Relaxed structures from a DFT study of tailed-C7 adsorbed on Mo(110)

They can include metastable forms and reference structures, such as a clean host or a free molecule. Learned potentials proposed many of the starting structures, and made any amorphous part.

A slab (C7Mo64), relaxed in rev-vdW-DF2 with the first 32 atoms held:
71
Lattice="10.9074 0 0 -3.6358 10.2836 0 0 0 22.5" pbc="T T F"
Mo 0 0 6
Mo 2.727 0 6
Mo 5.454 0 6
Mo 8.181 0 6
Mo -0.909 2.571 6
Mo 1.818 2.571 6
Mo 4.545 2.571 6
Mo 7.272 2.571 6
Mo -1.818 5.142 6
Mo 0.909 5.142 6
Mo 3.636 5.142 6
Mo 6.363 5.142 6
Mo -2.727 7.713 6
Mo 0 7.713 6
Mo 2.727 7.713 6
Mo 5.454 7.713 6
Mo 0.909 1.285 8.226
Mo 3.636 1.285 8.226
Mo 6.363 1.285 8.226
Mo 9.089 1.285 8.226
Mo 0 3.856 8.226
Mo 2.727 3.856 8.226
Mo 5.454 3.856 8.226
Mo 8.181 3.856 8.226
Mo -0.909 6.427 8.226
Mo 1.818 6.427 8.226
Mo 4.545 6.427 8.226
Mo 7.272 6.427 8.226
Mo -1.818 8.998 8.226
Mo 0.909 8.998 8.226
Mo 3.636 8.998 8.226
Mo 6.363 8.998 8.226
Mo 4.577 2.612 10.413
Mo -0.937 10.24 10.412
Mo 10.903 0 10.468
Mo 1.83 2.562 10.497
Mo 7.277 2.601 10.452
Mo 9.993 2.576 10.459
Mo 0.902 5.145 10.459
Mo 3.634 5.145 10.468
Mo 9.082 5.147 10.464
Mo 6.365 5.163 10.479
Mo -0.027 7.697 10.452
Mo 2.731 7.71 10.465
Mo 5.454 7.713 10.472
Mo 8.161 7.703 10.479
Mo 1.831 10.274 10.469
Mo 4.549 10.281 10.465
Mo 3.671 1.26 12.497
Mo 6.493 1.312 12.649
Mo 9.128 1.295 12.628
Mo -0.094 3.922 12.614
Mo 8.136 3.86 12.592
Mo 1.821 6.387 12.628
Mo 4.519 6.406 12.606
Mo 7.255 6.439 12.623
Mo -0.927 6.467 12.592
Mo 0.927 8.865 12.649
Mo 6.374 9.029 12.606
Mo 0.809 1.385 12.721
Mo 5.374 3.769 12.718
Mo 2.599 3.917 12.721
Mo 3.675 8.97 12.737
Mo -1.762 9.103 12.718
C 2.352 9.906 13.965
C 2.325 0.665 14.121
C 2.453 2.122 14.119
C 3.784 2.728 14.121
C 4.967 1.909 14.181
C -0.145 10.106 14.18
C 4.848 0.428 14.366

A slab (C7Mo64), relaxed in rev-vdW-DF2 with the first 32 atoms held:
71
Lattice="10.9074 0 0 -3.6358 10.2836 0 0 0 22.5" pbc="T T F"
Mo 0 0 6
Mo 2.727 0 6
Mo 5.454 0 6
Mo 8.181 0 6
Mo -0.909 2.571 6
Mo 1.818 2.571 6
Mo 4.545 2.571 6
Mo 7.272 2.571 6
Mo -1.818 5.142 6
Mo 0.909 5.142 6
Mo 3.636 5.142 6
Mo 6.363 5.142 6
Mo -2.727 7.713 6
Mo 0 7.713 6
Mo 2.727 7.713 6
Mo 5.454 7.713 6
Mo 0.909 1.285 8.226
Mo 3.636 1.285 8.226
Mo 6.363 1.285 8.226
Mo 9.089 1.285 8.226
Mo 0 3.856 8.226
Mo 2.727 3.856 8.226
Mo 5.454 3.856 8.226
Mo 8.181 3.856 8.226
Mo -0.909 6.427 8.226
Mo 1.818 6.427 8.226
Mo 4.545 6.427 8.226
Mo 7.272 6.427 8.226
Mo -1.818 8.998 8.226
Mo 0.909 8.998 8.226
Mo 3.636 8.998 8.226
Mo 6.363 8.998 8.226
Mo 0.022 0.034 10.379
Mo 5.436 0.001 10.444
Mo 8.149 0.002 10.432
Mo 5.433 7.692 10.432
Mo -0.892 10.266 10.444
Mo -0.89 2.582 10.482
Mo 1.818 2.616 10.476
Mo 4.536 2.579 10.456
Mo 7.254 2.581 10.456
Mo -1.792 5.125 10.495
Mo 3.633 5.142 10.493
Mo 0.916 5.154 10.455
Mo 6.368 5.15 10.481
Mo -2.714 7.706 10.5
Mo 0.011 7.697 10.465
Mo 2.725 7.71 10.477
Mo 6.353 9.079 12.472
Mo 0.996 1.108 12.636
Mo 3.634 1.246 12.594
Mo 6.237 1.338 12.628
Mo 2.693 3.875 12.596
Mo 5.457 3.918 12.623
Mo 8.08 3.909 12.649
Mo -0.823 6.273 12.626
Mo 1.841 6.412 12.63
Mo 0.904 8.966 12.635
Mo 8.857 1.343 12.651
Mo 4.647 6.566 12.704
Mo -1.693 8.861 12.71
Mo 3.534 9.095 12.7
Mo -0.058 3.581 12.827
Mo 7.377 6.405 12.76
C -0.491 1.856 14.031
C 7.54 8.3 14.124
C -3.192 9.736 14.096
C 6.222 7.67 14.152
C 5.08 8.585 14.154
C 5.248 10.016 14.17
C 10.219 0.444 14.343
